Relaxed crystal structures

PrScPt4 (F-43m), relaxed in r2SCAN:
{"group": "F-43m", "cell": {"a": 7.64}, "sites": [["Sc", "4a", 0, 0, 0], ["Pr", "4c", 0.25, 0.25, 0.25], ["Pt", "16e", 0.6257, 0.6257, 0.6257]]}

Sc3Pt8In19 (P63/mmc), relaxed in r2SCAN:
{"group": "P6_3/mmc", "cell": {"a": 9.176, "c": 17.711}, "sites": [["Sc", "6h", 0.2076, 0.4152, 0.25], ["In", "6h", 0.7825, 0.565, 0.25], ["Pt", "4f", "1/3", "2/3", 0.1289], ["Pt", "12k", 0.8366, 0.6732, 0.1044], ["In", "4e", 0, 0, 0.1635], ["In", "12k", 0.5032, 0.0064, 0.1392], ["In", "4f", "2/3", "1/3", 0.0366], ["In", "12k", 0.1626, 0.3252, 0.0514]]}

ScPt3Ga6 (P63/mcm), relaxed in r2SCAN:
{"group": "P6_3/mcm", "cell": {"a": 7.468, "c": 13.532}, "sites": [["Sc", "4c", "1/3", "2/3", 0.25], ["Ga", "6g", 0.202, 0, 0.25], ["Pt", "12k", 0.3506, 0, 0.0879], ["Ga", "12k", 0.6754, 0, 0.1207], ["Ga", "2b", 0, 0, 0], ["Ga", "4d", "1/3", "2/3", 0]]}

Sc2Pt6Ga15 (Cmcm), no spin, relaxed in r2SCAN:
{"group": "Cmcm", "cell": {"a": 12.717, "b": 7.331, "c": 16.491}, "sites": [["Sc", "8g", 0.3325, 0.3346, 0.25], ["Ga", "4c", 0, 0.5451, 0.25], ["Ga", "8g", 0.1034, 0.2312, 0.25], ["Pt", "8f", 0, 0.6744, 0.1079], ["Pt", "16h", 0.3295, 0.6629, 0.1099], ["Ga", "8f", 0, 0.0015, 0.1467], ["Ga", "16h", 0.3349, -0.0002, 0.1463], ["Ga", "8f", 0, 0.3323, 0.0475], ["Ga", "16h", 0.3329, 0.3339, 0.0452]]}

Sc2Pt6Zn11 (R-3m), relaxed in r2SCAN:
{"group": "R-3m", "cell": {"a": 8.808, "c": 13.002}, "sites": [["Sc", "6c", 0, 0, 0.3277], ["Zn", "6c", 0, 0, 0.0936], ["Zn", "9d", 0.5, 0, 0.5], ["Pt", "18f", 0.3303, 0, 0], ["Zn", "18h", 0.4981, 0.5019, 0.1637]]}

Sc2Pt6Zn11 (R-3m), relaxed in r2SCAN:
{"group": "R-3m", "cell": {"a": 9.084, "c": 12.77}, "sites": [["Sc", "6c", 0, 0, 0.378], ["Zn", "6c", 0, 0, 0.1296], ["Zn", "9d", 0.5, 0, 0.5], ["Zn", "18f", 0.3352, 0, 0], ["Pt", "18h", 0.5053, 0.4947, 0.1686]]}

Sc2Pt3Zn14 (R-3m), no spin, relaxed in r2SCAN:
{"group": "R-3m", "cell": {"a": 8.795, "c": 13.064}, "sites": [["Sc", "6c", 0, 0, 0.3246], ["Zn", "6c", 0, 0, 0.1016], ["Pt", "9d", 0.5, 0, 0.5], ["Zn", "18f", 0.3036, 0, 0], ["Zn", "18h", 0.4933, 0.5067, 0.1485]]}

ScPt2Pb (P63/mmc), relaxed in r2SCAN:
{"group": "P6_3/mmc", "cell": {"a": 4.552, "c": 8.706}, "sites": [["Sc", "2c", "1/3", "2/3", 0.25], ["Pb", "2a", 0, 0, 0], ["Pt", "4f", "1/3", "2/3", 0.5935]]}

ScPt2In2 (P63/mmc), relaxed in r2SCAN:
{"group": "P6_3/mmc", "cell": {"a": 4.385, "c": 12.851}, "sites": [["Sc", "2b", 0, 0, 0.25], ["Pt", "4f", "1/3", "2/3", 0.1451], ["In", "4f", "2/3", "1/3", 0.0713]]}

ScPt4Sn5 (P-6m2), relaxed in PBEsol:
{"group": "P-6m2", "cell": {"a": 4.355, "c": 12.89}, "sites": [["Sc", "1a", 0, 0, 0], ["Sn", "1b", 0, 0, 0.5], ["Pt", "2h", "1/3", "2/3", 0.1047], ["Sn", "2i", "2/3", "1/3", 0.1721], ["Sn", "2h", "1/3", "2/3", 0.3164], ["Pt", "2i", "2/3", "1/3", 0.3918]]}

Sc3Pt8In19 (P63/mmc), no spin, relaxed in r2SCAN:
{"group": "P6_3/mmc", "cell": {"a": 9.18, "c": 17.887}, "sites": [["Sc", "6h", 0.2137, 0.4274, 0.25], ["In", "6h", 0.8302, 0.6604, 0.25], ["Pt", "4f", "1/3", "2/3", 0.1284], ["Pt", "12k", 0.8333, 0.6666, 0.1002], ["In", "4e", 0, 0, 0.1518], ["In", "12k", 0.5082, 0.0164, 0.1481], ["In", "4f", "2/3", "1/3", 0.0386], ["In", "12k", 0.1678, 0.3356, 0.0521]]}

Sc3Pt8Ga19 (P63/mmc), relaxed in r2SCAN:
{"group": "P6_3/mmc", "cell": {"a": 8.427, "c": 16.432}, "sites": [["Sc", "6h", 0.1748, 0.3496, 0.25], ["Ga", "6h", 0.7704, 0.5408, 0.25], ["Pt", "4f", "1/3", "2/3", 0.1132], ["Pt", "12k", 0.8373, 0.6746, 0.1095], ["Ga", "4e", 0, 0, 0.1612], ["Ga", "12k", 0.4994, -0.0012, 0.1445], ["Ga", "4f", "2/3", "1/3", 0.0444], ["Ga", "12k", 0.165, 0.33, 0.0466]]}

ScPt2Ga4 (P63/mmc), relaxed in r2SCAN:
{"group": "P6_3/mmc", "cell": {"a": 4.264, "c": 15.055}, "sites": [["Sc", "2c", "1/3", "2/3", 0.25], ["Pt", "4f", "2/3", "1/3", 0.1153], ["Ga", "4e", 0, 0, 0.1569], ["Ga", "4f", "1/3", "2/3", 0.054]]}
